Relaxed structures from a DFT study of Ta(OEt)5 adsorbed on bare Cu(111)

They can include metastable forms and reference structures, such as a clean host or a free molecule. Learned potentials proposed many of the starting structures, and made any amorphous part.

A slab (C10Cu108H25O5Ta), relaxed in r2SCAN+rVV10 with the first 54 atoms held:
149
Lattice="13.0813 0 0 -6.5407 11.3288 0 0 0 30" pbc="T T F"
Cu 2.907 0 5
Cu 7.267 0 5
Cu 11.628 0 5
Cu 0.727 1.259 5
Cu 5.087 1.259 5
Cu 9.448 1.259 5
Cu -1.454 2.518 5
Cu 2.907 2.518 5
Cu 7.267 2.518 5
Cu 0.727 3.776 5
Cu 5.087 3.776 5
Cu 9.448 3.776 5
Cu -1.454 5.035 5
Cu 2.907 5.035 5
Cu 7.267 5.035 5
Cu -3.634 6.294 5
Cu 0.727 6.294 5
Cu 5.087 6.294 5
Cu -1.454 7.553 5
Cu 2.907 7.553 5
Cu 7.267 7.553 5
Cu -3.634 8.811 5
Cu 0.727 8.811 5
Cu 5.087 8.811 5
Cu -5.814 10.07 5
Cu -1.454 10.07 5
Cu 2.907 10.07 5
Cu 1.454 0 7.056
Cu 5.814 0 7.056
Cu 10.174 0 7.056
Cu -0.727 1.259 7.056
Cu 3.634 1.259 7.056
Cu 7.994 1.259 7.056
Cu 1.454 2.518 7.056
Cu 5.814 2.518 7.056
Cu 10.174 2.518 7.056
Cu -0.727 3.776 7.056
Cu 3.634 3.776 7.056
Cu 7.994 3.776 7.056
Cu -2.907 5.035 7.056
Cu 1.454 5.035 7.056
Cu 5.814 5.035 7.056
Cu -0.727 6.294 7.056
Cu 3.634 6.294 7.056
Cu 7.994 6.294 7.056
Cu -2.907 7.553 7.056
Cu 1.454 7.553 7.056
Cu 5.814 7.553 7.056
Cu -5.087 8.811 7.056
Cu -0.727 8.811 7.056
Cu 3.634 8.811 7.056
Cu -2.907 10.07 7.056
Cu 1.454 10.07 7.056
Cu 5.814 10.07 7.056
Cu 2.171 1.246 9.091
Cu 6.534 1.245 9.095
Cu 10.898 1.248 9.102
Cu -0.004 2.519 9.132
Cu 4.359 2.507 9.089
Cu 8.713 2.502 9.095
Cu 2.154 3.763 9.128
Cu 6.537 3.765 9.095
Cu 10.894 3.759 9.088
Cu 4.351 5.023 9.092
Cu 8.714 5.023 9.093
Cu -2.188 6.281 9.083
Cu 2.152 6.28 9.131
Cu 6.536 6.281 9.095
Cu -0.002 7.524 9.123
Cu 4.356 7.536 9.092
Cu 8.713 7.541 9.095
Cu -2.188 8.798 9.094
Cu 2.174 8.798 9.092
Cu 6.532 8.797 9.096
Cu -4.37 10.058 9.095
Cu -0.012 10.061 9.087
Cu 4.352 10.054 9.096
Cu -2.188 11.319 9.095
Cu 2.172 11.312 9.093
Cu 6.528 11.31 9.088
Cu 0.01 5.02 9.163
Cu 0.721 1.194 11.104
Cu 5.084 1.233 11.139
Cu 9.428 1.23 11.127
Cu 2.926 2.479 11.103
Cu 7.252 2.496 11.133
Cu 11.59 2.496 11.15
Cu 5.089 3.755 11.133
Cu 9.414 3.76 11.122
Cu -1.503 5.016 11.117
Cu 2.932 5.018 11.12
Cu 7.251 5.018 11.137
Cu 5.087 6.278 11.135
Cu 9.423 6.276 11.129
Cu -1.497 7.542 11.117
Cu 7.255 7.532 11.137
Cu 2.919 7.553 11.115
Cu -3.653 8.797 11.132
Cu 0.72 8.834 11.105
Cu 5.082 8.795 11.141
Cu 7.255 10.037 11.138
Cu -1.465 10.053 11.13
Cu 2.903 10.058 11.136
Cu -3.637 11.298 11.132
Cu 0.715 11.318 11.138
Cu 5.076 11.306 11.135
Cu 0.721 3.731 11.27
Cu 0.709 6.298 11.263
O 0.758 3.581 13.338
O 0.539 6.396 13.29
H 1.008 1.533 13.383
H 9.289 3.446 13.387
H 0.8 8.432 13.474
H 3.247 2.647 13.627
H -3.802 6.697 13.598
H 3.033 7.312 13.667
H 9.938 1.08 13.848
H -2.265 8.664 13.826
Ta -0.632 4.883 13.926
C 1.148 2.401 14.049
O -1.846 3.393 14.034
C 0.931 7.522 14.082
C 9.869 3.18 14.293
O -2.025 6.07 14.369
C 2.585 2.513 14.491
C -3.189 6.843 14.504
C 2.363 7.378 14.533
C 9.612 1.737 14.659
C -2.852 8.308 14.678
H -3.767 8.902 14.725
H 8.545 1.572 14.824
H 0.474 2.265 14.901
H 0.25 7.603 14.937
H 2.894 1.603 15.012
H 9.533 3.862 15.086
H 2.486 6.474 15.132
H 2.664 8.245 15.125
H 2.714 3.368 15.158
H 9.315 6.465 15.356
H 10.159 1.463 15.564
H -2.277 8.472 15.592
O 0.091 4.878 15.677
H -1.109 6.076 16.835
H -2.035 3.76 16.915
C -0.443 5.211 16.946
C -1.187 4.036 17.544
H -0.528 3.171 17.631
H 0.396 5.507 17.584
H -1.56 4.29 18.538

A slab (C10Cu108H25O5Ta), relaxed in r2SCAN+rVV10 with the first 54 atoms held:
149
Lattice="13.0813 0 0 -6.5407 11.3288 0 0 0 30" pbc="T T F"
Cu 2.907 0 5
Cu 7.267 0 5
Cu 11.628 0 5
Cu 0.727 1.259 5
Cu 5.087 1.259 5
Cu 9.448 1.259 5
Cu -1.454 2.518 5
Cu 2.907 2.518 5
Cu 7.267 2.518 5
Cu 0.727 3.776 5
Cu 5.087 3.776 5
Cu 9.448 3.776 5
Cu -1.454 5.035 5
Cu 2.907 5.035 5
Cu 7.267 5.035 5
Cu -3.634 6.294 5
Cu 0.727 6.294 5
Cu 5.087 6.294 5
Cu -1.454 7.553 5
Cu 2.907 7.553 5
Cu 7.267 7.553 5
Cu -3.634 8.811 5
Cu 0.727 8.811 5
Cu 5.087 8.811 5
Cu -5.814 10.07 5
Cu -1.454 10.07 5
Cu 2.907 10.07 5
Cu 1.454 0 7.056
Cu 5.814 0 7.056
Cu 10.174 0 7.056
Cu -0.727 1.259 7.056
Cu 3.634 1.259 7.056
Cu 7.994 1.259 7.056
Cu 1.454 2.518 7.056
Cu 5.814 2.518 7.056
Cu 10.174 2.518 7.056
Cu -0.727 3.776 7.056
Cu 3.634 3.776 7.056
Cu 7.994 3.776 7.056
Cu -2.907 5.035 7.056
Cu 1.454 5.035 7.056
Cu 5.814 5.035 7.056
Cu -0.727 6.294 7.056
Cu 3.634 6.294 7.056
Cu 7.994 6.294 7.056
Cu -2.907 7.553 7.056
Cu 1.454 7.553 7.056
Cu 5.814 7.553 7.056
Cu -5.087 8.811 7.056
Cu -0.727 8.811 7.056
Cu 3.634 8.811 7.056
Cu -2.907 10.07 7.056
Cu 1.454 10.07 7.056
Cu 5.814 10.07 7.056
Cu 2.173 1.248 9.092
Cu 6.54 1.241 9.113
Cu 10.899 1.243 9.09
Cu -0.006 2.501 9.095
Cu 4.35 2.508 9.088
Cu 8.715 2.502 9.089
Cu 2.17 3.764 9.097
Cu 6.525 3.775 9.084
Cu 10.893 3.76 9.094
Cu -0.012 5.014 9.092
Cu 4.348 5.027 9.093
Cu 8.71 5.02 9.094
Cu -2.191 6.277 9.093
Cu 2.168 6.281 9.085
Cu 6.533 6.284 9.095
Cu -0.01 7.535 9.073
Cu 4.356 7.541 9.089
Cu 8.715 7.535 9.09
Cu -2.175 8.807 9.124
Cu 2.186 8.81 9.107
Cu 6.536 8.802 9.09
Cu -4.365 10.056 9.092
Cu -0.015 10.078 9.146
Cu 4.326 10.058 9.137
Cu -2.177 11.296 9.132
Cu 6.534 11.314 9.095
Cu 2.166 11.299 9.161
Cu 0.715 1.24 11.143
Cu 5.044 1.277 11.107
Cu 9.474 1.277 11.109
Cu 2.884 2.503 11.139
Cu 11.631 2.505 11.137
Cu 7.26 2.558 11.086
Cu 0.716 3.753 11.138
Cu 5.069 3.772 11.132
Cu 9.446 3.776 11.133
Cu -1.463 5.005 11.137
Cu 2.896 5.005 11.136
Cu 7.257 5.034 11.139
Cu 0.721 6.258 11.111
Cu 5.081 6.27 11.135
Cu 9.437 6.273 11.134
Cu -1.46 7.492 11.119
Cu 2.908 7.495 11.101
Cu 7.257 7.531 11.137
Cu -3.667 8.781 11.116
Cu 0.713 8.761 11.077
Cu 5.096 8.777 11.113
Cu 7.254 10.052 11.131
Cu -3.663 11.315 11.118
Cu 5.085 11.315 11.13
Cu 7.255 0.037 11.231
Cu -1.465 10.017 11.272
Cu 2.896 10.027 11.31
O 7.203 0.354 13.288
H 7.176 2.401 13.404
O -1.388 9.835 13.369
O 2.569 9.757 13.445
H 0.907 6.047 13.494
H 3.746 8.062 13.55
H 9.57 1.603 13.605
H 5.221 10.091 13.622
H -2.888 11.233 13.559
H -3.883 8.94 13.721
Ta 0.578 9.747 13.716
C 7.455 1.541 14.033
H -1.529 6.371 13.97
O 0.606 7.932 14.181
C 3.488 8.935 14.17
C -2.41 10.448 14.163
C 0.565 6.551 14.416
C 8.896 1.646 14.47
C 4.73 9.718 14.527
C -3.424 9.416 14.595
C -0.834 6.099 14.769
H 6.784 1.531 14.899
H -0.858 5.013 14.882
H 9.062 2.601 14.974
H -1.942 10.933 15.027
H 9.155 0.832 15.147
H 2.995 8.556 15.074
H 5.439 9.075 15.054
H 1.285 6.303 15.205
H -2.953 8.637 15.199
H -4.218 9.888 15.179
H 4.487 10.574 15.159
O 0.488 10.282 15.538
H -1.172 6.559 15.7
H 0.628 8.536 16.619
C 0.514 9.614 16.787
H 2.606 9.981 17.155
H -0.452 9.779 17.277
C 1.643 10.154 17.64
H 1.523 11.227 17.796
H 1.652 9.659 18.612

A slab (C10Cu108H25O5Ta), relaxed in r2SCAN+rVV10 with the first 54 atoms held:
149
Lattice="13.0813 0 0 -6.5407 11.3288 0 0 0 30" pbc="T T F"
Cu 2.907 0 5
Cu 7.267 0 5
Cu 11.628 0 5
Cu 0.727 1.259 5
Cu 5.087 1.259 5
Cu 9.448 1.259 5
Cu -1.454 2.518 5
Cu 2.907 2.518 5
Cu 7.267 2.518 5
Cu 0.727 3.776 5
Cu 5.087 3.776 5
Cu 9.448 3.776 5
Cu -1.454 5.035 5
Cu 2.907 5.035 5
Cu 7.267 5.035 5
Cu -3.634 6.294 5
Cu 0.727 6.294 5
Cu 5.087 6.294 5
Cu -1.454 7.553 5
Cu 2.907 7.553 5
Cu 7.267 7.553 5
Cu -3.634 8.811 5
Cu 0.727 8.811 5
Cu 5.087 8.811 5
Cu -5.814 10.07 5
Cu -1.454 10.07 5
Cu 2.907 10.07 5
Cu 1.454 0 7.056
Cu 5.814 0 7.056
Cu 10.174 0 7.056
Cu -0.727 1.259 7.056
Cu 3.634 1.259 7.056
Cu 7.994 1.259 7.056
Cu 1.454 2.518 7.056
Cu 5.814 2.518 7.056
Cu 10.174 2.518 7.056
Cu -0.727 3.776 7.056
Cu 3.634 3.776 7.056
Cu 7.994 3.776 7.056
Cu -2.907 5.035 7.056
Cu 1.454 5.035 7.056
Cu 5.814 5.035 7.056
Cu -0.727 6.294 7.056
Cu 3.634 6.294 7.056
Cu 7.994 6.294 7.056
Cu -2.907 7.553 7.056
Cu 1.454 7.553 7.056
Cu 5.814 7.553 7.056
Cu -5.087 8.811 7.056
Cu -0.727 8.811 7.056
Cu 3.634 8.811 7.056
Cu -2.907 10.07 7.056
Cu 1.454 10.07 7.056
Cu 5.814 10.07 7.056
Cu 4.362 0.002 9.13
Cu 2.174 1.246 9.094
Cu 10.896 1.243 9.092
Cu -0.005 2.505 9.095
Cu 4.364 2.491 9.128
Cu 8.714 2.503 9.085
Cu 2.174 3.768 9.09
Cu 6.531 3.768 9.08
Cu 10.895 3.762 9.097
Cu -0.008 5.023 9.096
Cu 4.354 5.018 9.101
Cu 8.714 5.02 9.093
Cu -2.189 6.279 9.095
Cu 2.171 6.284 9.096
Cu 6.532 6.28 9.098
Cu -0.011 7.54 9.093
Cu 4.353 7.54 9.096
Cu 8.713 7.537 9.095
Cu -2.186 8.799 9.091
Cu 2.173 8.797 9.094
Cu 6.534 8.796 9.097
Cu -4.368 10.049 9.088
Cu 0.006 10.077 9.133
Cu 4.359 10.058 9.089
Cu 2.158 11.318 9.125
Cu 6.539 11.313 9.095
Cu 6.523 1.23 9.161
Cu 0.704 1.238 11.134
Cu 9.467 1.263 11.115
Cu 2.862 2.516 11.113
Cu 7.267 2.545 11.11
Cu 11.627 2.501 11.133
Cu 0.707 3.764 11.137
Cu 5.091 3.777 11.14
Cu 9.441 3.768 11.129
Cu -1.465 5.018 11.134
Cu 2.896 5.018 11.132
Cu 7.268 5.027 11.129
Cu 0.717 6.269 11.139
Cu 5.077 6.282 11.135
Cu 9.44 6.277 11.137
Cu -1.466 7.523 11.136
Cu 2.901 7.522 11.138
Cu 7.26 7.533 11.136
Cu -3.65 8.783 11.135
Cu 0.722 8.767 11.12
Cu 5.087 8.786 11.141
Cu -1.476 10.019 11.116
Cu 2.932 10.024 11.108
Cu 7.249 10.044 11.139
Cu -3.681 11.292 11.104
Cu 5.082 11.307 11.133
Cu 5.05 1.253 11.271
Cu 0.747 11.308 11.267
O 7.539 0.236 13.26
O 4.941 1.156 13.301
H 3.227 0.033 13.434
H 5.382 5.547 13.522
H 2.56 10.254 13.546
H 10.155 1.79 13.59
H 0.414 8.954 13.585
H 2.618 2.465 13.666
H 10.392 4.284 13.794
Ta 6.678 1.991 13.874
H 7.852 5.559 13.922
C 3.818 0.717 14.062
C 1.678 10.626 14.091
O 5.938 3.695 14.157
O 8.423 2.578 14.338
C 5.815 5.07 14.417
C 2.973 1.881 14.524
C 9.799 2.333 14.483
C 0.768 9.484 14.478
H -1.445 3.424 14.708
C 10.564 3.627 14.651
C 7.151 5.694 14.751
H 4.199 0.144 14.915
H 7.028 6.766 14.921
H -0.102 9.857 15.023
H 2.04 11.148 14.985
H 2.097 1.516 15.067
H 1.302 8.765 15.104
H 3.547 2.544 15.174
H 5.093 5.198 15.231
H 9.956 1.673 15.346
O 6.334 1.262 15.6
H 10.252 4.151 15.557
H 7.584 5.238 15.643
H 7.739 2.183 16.791
C 6.746 1.724 16.876
H 6.047 2.503 17.205
H 0.926 11.13 17.525
H 5.774 0.118 17.932
C 6.764 0.569 17.853
H 7.068 0.916 18.843

A slab (C10Cu108H25O5Ta), relaxed in r2SCAN+rVV10 with the first 54 atoms held:
149
Lattice="13.0813 0 0 -6.5407 11.3288 0 0 0 30" pbc="T T F"
Cu 2.907 0 5
Cu 7.267 0 5
Cu 11.628 0 5
Cu 0.727 1.259 5
Cu 5.087 1.259 5
Cu 9.448 1.259 5
Cu -1.454 2.518 5
Cu 2.907 2.518 5
Cu 7.267 2.518 5
Cu 0.727 3.776 5
Cu 5.087 3.776 5
Cu 9.448 3.776 5
Cu -1.454 5.035 5
Cu 2.907 5.035 5
Cu 7.267 5.035 5
Cu -3.634 6.294 5
Cu 0.727 6.294 5
Cu 5.087 6.294 5
Cu -1.454 7.553 5
Cu 2.907 7.553 5
Cu 7.267 7.553 5
Cu -3.634 8.811 5
Cu 0.727 8.811 5
Cu 5.087 8.811 5
Cu -5.814 10.07 5
Cu -1.454 10.07 5
Cu 2.907 10.07 5
Cu 1.454 0 7.056
Cu 5.814 0 7.056
Cu 10.174 0 7.056
Cu -0.727 1.259 7.056
Cu 3.634 1.259 7.056
Cu 7.994 1.259 7.056
Cu 1.454 2.518 7.056
Cu 5.814 2.518 7.056
Cu 10.174 2.518 7.056
Cu -0.727 3.776 7.056
Cu 3.634 3.776 7.056
Cu 7.994 3.776 7.056
Cu -2.907 5.035 7.056
Cu 1.454 5.035 7.056
Cu 5.814 5.035 7.056
Cu -0.727 6.294 7.056
Cu 3.634 6.294 7.056
Cu 7.994 6.294 7.056
Cu -2.907 7.553 7.056
Cu 1.454 7.553 7.056
Cu 5.814 7.553 7.056
Cu -5.087 8.811 7.056
Cu -0.727 8.811 7.056
Cu 3.634 8.811 7.056
Cu -2.907 10.07 7.056
Cu 1.454 10.07 7.056
Cu 5.814 10.07 7.056
Cu 2.173 1.246 9.096
Cu 6.531 1.24 9.094
Cu 10.888 1.247 9.09
Cu -0.01 2.504 9.096
Cu 4.354 2.502 9.095
Cu 8.713 2.505 9.079
Cu -2.176 3.778 9.117
Cu 2.178 3.765 9.09
Cu 6.54 3.761 9.099
Cu -0.025 5.022 9.127
Cu 4.357 5.02 9.092
Cu 8.72 5.04 9.127
Cu 2.18 6.279 9.09
Cu 6.537 6.276 9.103
Cu -0.007 7.537 9.091
Cu 4.355 7.54 9.097
Cu 8.724 7.524 9.129
Cu -2.189 8.797 9.091
Cu 2.173 8.795 9.098
Cu 6.533 8.802 9.091
Cu -4.373 10.062 9.09
Cu -0.009 10.054 9.095
Cu 4.35 10.057 9.095
Cu -2.19 11.312 9.097
Cu 2.169 11.311 9.096
Cu 6.53 11.318 9.091
Cu -2.196 6.264 9.171
Cu 0.719 1.231 11.135
Cu 5.075 1.236 11.134
Cu 9.428 1.233 11.122
Cu 2.905 2.492 11.14
Cu 7.252 2.48 11.12
Cu 11.617 2.468 11.121
Cu 0.751 3.73 11.11
Cu 9.43 3.732 11.112
Cu 5.068 3.753 11.13
Cu 2.904 5.015 11.131
Cu 7.237 4.999 11.146
Cu 0.746 6.293 11.106
Cu 5.068 6.272 11.133
Cu 2.905 7.537 11.141
Cu 7.219 7.55 11.113
Cu -1.439 7.575 11.116
Cu -3.643 8.83 11.106
Cu 0.727 8.802 11.141
Cu 5.065 8.799 11.138
Cu -1.46 10.065 11.141
Cu 2.895 10.052 11.137
Cu 7.251 10.059 11.13
Cu -3.646 11.318 11.142
Cu 0.715 11.305 11.137
Cu 5.075 11.303 11.132
Cu -1.439 4.988 11.265
Cu 9.407 6.288 11.276
O -1.316 4.965 13.286
O -3.67 6.431 13.309
H 7.08 2.437 13.435
H 0.5 5.919 13.417
H -3.811 8.473 13.472
H 11.502 1.274 13.583
H 6.953 7.505 13.603
H 9.166 0.409 13.895
H 0.812 3.458 13.852
H 5.353 4.19 13.866
Ta 9.862 4.553 13.852
O 8.006 4.15 14.065
C -0.188 5.354 14.066
C -4.025 7.579 14.078
O 10.322 2.776 14.283
C 7.133 3.081 14.335
C 10.913 1.52 14.482
C 7.603 7.546 14.486
C 0.514 4.149 14.648
C 9.87 0.453 14.731
C 5.753 3.584 14.685
H 5.074 2.744 14.849
H 3.806 10.803 14.819
H -0.532 6.032 14.855
H -3.37 7.604 14.956
H 7.349 8.448 15.047
H 7.557 2.463 15.137
H 7.391 6.667 15.098
H 1.413 4.457 15.187
H 11.616 1.59 15.32
H -0.145 3.616 15.337
H 9.311 0.657 15.647
H 5.778 4.2 15.587
O -2.882 5.226 15.6
H 10.136 3.548 16.791
C 9.963 4.63 16.864
H 8.908 4.781 17.125
H -1.163 5.088 17.637
C -2.209 5.254 17.899
H -2.384 6.328 17.963
H -2.395 4.813 18.881

A slab (C10Cu108H25O5Ta), relaxed in r2SCAN+rVV10 with the first 54 atoms held:
149
Lattice="13.0813 0 0 -6.5407 11.3288 0 0 0 30" pbc="T T F"
Cu 2.907 0 5
Cu 7.267 0 5
Cu 11.628 0 5
Cu 0.727 1.259 5
Cu 5.087 1.259 5
Cu 9.448 1.259 5
Cu -1.454 2.518 5
Cu 2.907 2.518 5
Cu 7.267 2.518 5
Cu 0.727 3.776 5
Cu 5.087 3.776 5
Cu 9.448 3.776 5
Cu -1.454 5.035 5
Cu 2.907 5.035 5
Cu 7.267 5.035 5
Cu -3.634 6.294 5
Cu 0.727 6.294 5
Cu 5.087 6.294 5
Cu -1.454 7.553 5
Cu 2.907 7.553 5
Cu 7.267 7.553 5
Cu -3.634 8.811 5
Cu 0.727 8.811 5
Cu 5.087 8.811 5
Cu -5.814 10.07 5
Cu -1.454 10.07 5
Cu 2.907 10.07 5
Cu 1.454 0 7.056
Cu 5.814 0 7.056
Cu 10.174 0 7.056
Cu -0.727 1.259 7.056
Cu 3.634 1.259 7.056
Cu 7.994 1.259 7.056
Cu 1.454 2.518 7.056
Cu 5.814 2.518 7.056
Cu 10.174 2.518 7.056
Cu -0.727 3.776 7.056
Cu 3.634 3.776 7.056
Cu 7.994 3.776 7.056
Cu -2.907 5.035 7.056
Cu 1.454 5.035 7.056
Cu 5.814 5.035 7.056
Cu -0.727 6.294 7.056
Cu 3.634 6.294 7.056
Cu 7.994 6.294 7.056
Cu -2.907 7.553 7.056
Cu 1.454 7.553 7.056
Cu 5.814 7.553 7.056
Cu -5.087 8.811 7.056
Cu -0.727 8.811 7.056
Cu 3.634 8.811 7.056
Cu -2.907 10.07 7.056
Cu 1.454 10.07 7.056
Cu 5.814 10.07 7.056
Cu 0.003 0.005 9.131
Cu 2.157 1.248 9.123
Cu 6.537 1.244 9.095
Cu 10.904 1.262 9.131
Cu 4.354 2.503 9.093
Cu 8.713 2.504 9.093
Cu 2.173 3.763 9.083
Cu 6.534 3.764 9.096
Cu 10.904 3.75 9.131
Cu -0.009 5.023 9.088
Cu 4.354 5.02 9.097
Cu 8.712 5.027 9.089
Cu -2.188 6.277 9.1
Cu 2.173 6.279 9.092
Cu 6.532 6.281 9.097
Cu -0.01 7.539 9.096
Cu 4.352 7.537 9.095
Cu 8.711 7.541 9.096
Cu -2.189 8.8 9.095
Cu 2.173 8.795 9.094
Cu 6.528 8.796 9.091
Cu -4.369 10.056 9.092
Cu -0.007 10.056 9.095
Cu 4.354 10.058 9.091
Cu -2.182 11.318 9.088
Cu 2.174 11.309 9.09
Cu -0.017 2.49 9.166
Cu 5.079 1.238 11.132
Cu 9.407 1.225 11.107
Cu 2.919 2.522 11.117
Cu 7.243 2.496 11.135
Cu 0.74 3.792 11.126
Cu 5.083 3.76 11.136
Cu 9.397 3.774 11.107
Cu -1.454 5.043 11.138
Cu 2.901 5.026 11.13
Cu 7.245 5.021 11.14
Cu 0.728 6.292 11.124
Cu 5.074 6.276 11.136
Cu 9.433 6.276 11.134
Cu -1.468 7.544 11.13
Cu 2.9 7.536 11.136
Cu 7.255 7.525 11.139
Cu -3.642 8.781 11.135
Cu 0.719 8.797 11.132
Cu 5.073 8.781 11.135
Cu -1.454 10.046 11.139
Cu 2.89 10.041 11.134
Cu 7.259 10.02 11.112
Cu -3.609 11.284 11.104
Cu 0.709 11.305 11.138
Cu 5.06 11.28 11.12
Cu 0.741 1.231 11.262
Cu 11.597 2.511 11.275
O 0.905 1.3 13.29
O 11.51 2.579 13.333
H 2.528 0.034 13.435
H 9.6 3.353 13.401
H 0.674 6.55 13.394
H 3.864 3.282 13.584
H 9.487 0.858 13.655
H 6.967 10.015 13.655
H 3.477 5.731 13.926
H -1.699 7.156 13.868
Ta 0.255 3.088 13.973
C 1.688 0.383 14.059
C 10.299 2.812 14.061
O -0.3 4.905 14.129
C 0.177 6.213 14.324
O 2.028 3.54 14.427
C 9.704 1.502 14.515
C 3.425 3.664 14.521
C -5.699 10.55 14.517
C 3.839 5.101 14.743
C -0.953 7.153 14.669
H 4.929 5.174 14.764
H -0.575 8.171 14.785
H 2.12 0.918 14.913
H 10.517 3.469 14.909
H 8.767 1.676 15.05
H 0.951 6.201 15.103
H -5.097 9.843 15.092
H 6.553 10.901 15.134
H 10.399 0.977 15.172
H 3.778 3.018 15.334
H -1.445 6.849 15.596
O -0.172 2.452 15.704
H 3.441 5.482 15.686
H 1.47 2.781 16.895
H 0.072 4.845 16.945
C 0.378 2.713 16.985
H 0.141 1.854 17.619
H -1.276 3.93 17.636
C -0.188 3.989 17.569
H 0.212 4.156 18.571

The free adsorbate (C10H25O5Ta), relaxed in r2SCAN+rVV10:
41
C10H25O5Ta
Ta -0.065 0.099 -0.488
C -0.588 -0.87 3.144
C 0.281 0.237 2.584
O 0.694 -0.062 1.267
H -0.862 -0.658 4.18
H -1.506 -0.954 2.559
H -0.062 -1.826 3.114
H -0.267 1.184 2.588
H 1.188 0.355 3.188
C -2.228 3.244 -0.107
C -2.566 1.772 0.039
O -1.449 1.052 0.514
H -1.435 3.379 -0.845
H -1.889 3.653 0.845
H -3.103 3.809 -0.436
H -2.899 1.371 -0.928
H -3.388 1.644 0.754
C -2.13 -2.765 -0.89
C -2.559 -1.413 -1.431
O -1.453 -0.561 -1.617
H -1.403 -3.229 -1.556
H -1.668 -2.659 0.096
H -2.992 -3.428 -0.789
H -3.272 -0.94 -0.743
H -3.058 -1.529 -2.398
C 3.001 1.968 -0.805
C 1.657 2.536 -1.207
O 0.714 1.504 -1.459
H 2.911 1.389 0.117
H 3.388 1.316 -1.588
H 3.717 2.775 -0.637
H 1.26 3.193 -0.425
H 1.74 3.12 -2.127
C 3.266 -2.343 -0.818
C 1.849 -2.385 -0.281
O 1.059 -1.405 -0.894
H 3.874 -3.123 -0.355
H 3.271 -2.495 -1.898
H 3.724 -1.376 -0.604
H 1.847 -2.212 0.804
H 1.403 -3.37 -0.467

A slab (C10Cu108H25O5Ta), relaxed in rev-vdW-DF2 with the first 54 atoms held:
149
Lattice="13.2553 0 0 -6.6277 11.4794 0 0 0 30.399" pbc="T T F"
Cu 2.946 0 5.066
Cu 7.364 0 5.066
Cu 11.783 0 5.066
Cu 0.737 1.276 5.066
Cu 5.155 1.276 5.066
Cu 9.574 1.276 5.066
Cu -1.473 2.551 5.066
Cu 2.946 2.551 5.066
Cu 7.364 2.551 5.066
Cu 0.737 3.826 5.066
Cu 5.155 3.826 5.066
Cu 9.574 3.826 5.066
Cu -1.473 5.102 5.066
Cu 2.946 5.102 5.066
Cu 7.364 5.102 5.066
Cu -3.682 6.378 5.066
Cu 0.737 6.378 5.066
Cu 5.155 6.378 5.066
Cu -1.473 7.654 5.066
Cu 2.946 7.654 5.066
Cu 7.364 7.654 5.066
Cu -3.682 8.928 5.066
Cu 0.737 8.928 5.066
Cu 5.155 8.928 5.066
Cu -5.891 10.204 5.066
Cu -1.473 10.204 5.066
Cu 2.946 10.204 5.066
Cu 1.473 0 7.15
Cu 5.891 0 7.15
Cu 10.309 0 7.15
Cu -0.737 1.276 7.15
Cu 3.682 1.276 7.15
Cu 8.1 1.276 7.15
Cu 1.473 2.551 7.15
Cu 5.891 2.551 7.15
Cu 10.309 2.551 7.15
Cu -0.737 3.826 7.15
Cu 3.682 3.826 7.15
Cu 8.1 3.826 7.15
Cu -2.946 5.102 7.15
Cu 1.473 5.102 7.15
Cu 5.891 5.102 7.15
Cu -0.737 6.378 7.15
Cu 3.682 6.378 7.15
Cu 8.1 6.378 7.15
Cu -2.946 7.654 7.15
Cu 1.473 7.654 7.15
Cu 5.891 7.654 7.15
Cu -5.155 8.928 7.15
Cu -0.737 8.928 7.15
Cu 3.682 8.928 7.15
Cu -2.946 10.204 7.15
Cu 1.473 10.204 7.15
Cu 5.891 10.204 7.15
Cu 2.199 1.258 9.208
Cu 6.618 1.259 9.215
Cu 11.04 1.259 9.217
Cu 4.414 2.537 9.208
Cu 8.827 2.532 9.213
Cu -0.005 2.551 9.25
Cu 2.178 3.81 9.249
Cu 6.62 3.811 9.216
Cu 11.038 3.808 9.209
Cu 4.407 5.085 9.211
Cu 8.827 5.086 9.211
Cu -2.218 6.358 9.206
Cu 2.177 6.358 9.249
Cu 6.62 6.36 9.215
Cu -0.004 7.619 9.243
Cu 4.414 7.633 9.209
Cu 8.827 7.637 9.213
Cu -2.218 8.911 9.212
Cu 2.201 8.912 9.208
Cu 6.617 8.909 9.216
Cu -4.43 10.188 9.214
Cu -0.015 10.192 9.205
Cu 4.408 10.184 9.216
Cu -2.219 11.465 9.215
Cu 2.198 11.46 9.213
Cu 6.612 11.457 9.206
Cu 0.006 5.084 9.292
Cu 0.727 1.205 11.248
Cu 2.958 2.506 11.25
Cu 0.727 8.946 11.248
Cu 5.146 1.244 11.29
Cu 9.551 1.242 11.275
Cu 7.345 2.524 11.284
Cu 11.741 2.521 11.286
Cu 5.15 3.798 11.285
Cu 9.537 3.803 11.268
Cu -1.526 5.077 11.287
Cu 2.964 5.076 11.268
Cu 7.345 5.078 11.288
Cu 5.15 6.354 11.285
Cu 9.545 6.353 11.277
Cu -1.517 7.635 11.266
Cu 2.956 7.646 11.254
Cu 7.348 7.625 11.287
Cu -3.705 8.906 11.278
Cu 5.147 8.905 11.29
Cu -1.489 10.179 11.281
Cu 2.937 10.185 11.286
Cu 7.348 10.165 11.288
Cu -3.69 11.443 11.283
Cu 0.72 11.463 11.288
Cu 5.139 11.451 11.286
Cu 0.723 3.775 11.43
Cu 0.717 6.376 11.419
H 0.971 1.588 13.55
O 0.717 3.646 13.546
O 0.592 6.47 13.484
H 9.412 3.574 13.608
H 0.988 8.499 13.623
H -3.75 6.91 13.806
H 3.202 2.693 13.932
H 3.145 7.239 13.918
H 10.073 1.215 14.135
H -2.225 8.889 14.09
C 1.075 2.444 14.249
Ta -0.622 5 14.163
O -1.9 3.561 14.288
C 1.038 7.594 14.263
C 9.984 3.336 14.535
O -1.975 6.258 14.588
C -3.143 7.036 14.727
C 2.495 2.545 14.765
C 2.45 7.369 14.764
C 9.737 1.894 14.935
C -2.81 8.502 14.939
H -3.737 9.092 15.008
H 8.663 1.724 15.103
H 0.354 2.281 15.068
H 0.333 7.748 15.099
H 2.774 1.616 15.288
H 9.628 4.037 15.315
H 2.499 6.47 15.396
H 2.787 8.239 15.351
H 2.594 3.39 15.462
H -3.737 6.637 15.57
H 10.285 1.643 15.856
O 0.102 4.983 15.92
H -2.23 8.647 15.863
H -1.014 6.269 17.088
H -2.068 3.994 17.24
C -0.388 5.364 17.2
C -1.181 4.239 17.841
H 0.487 5.628 17.818
H -0.564 3.333 17.932
H -1.514 4.536 18.847
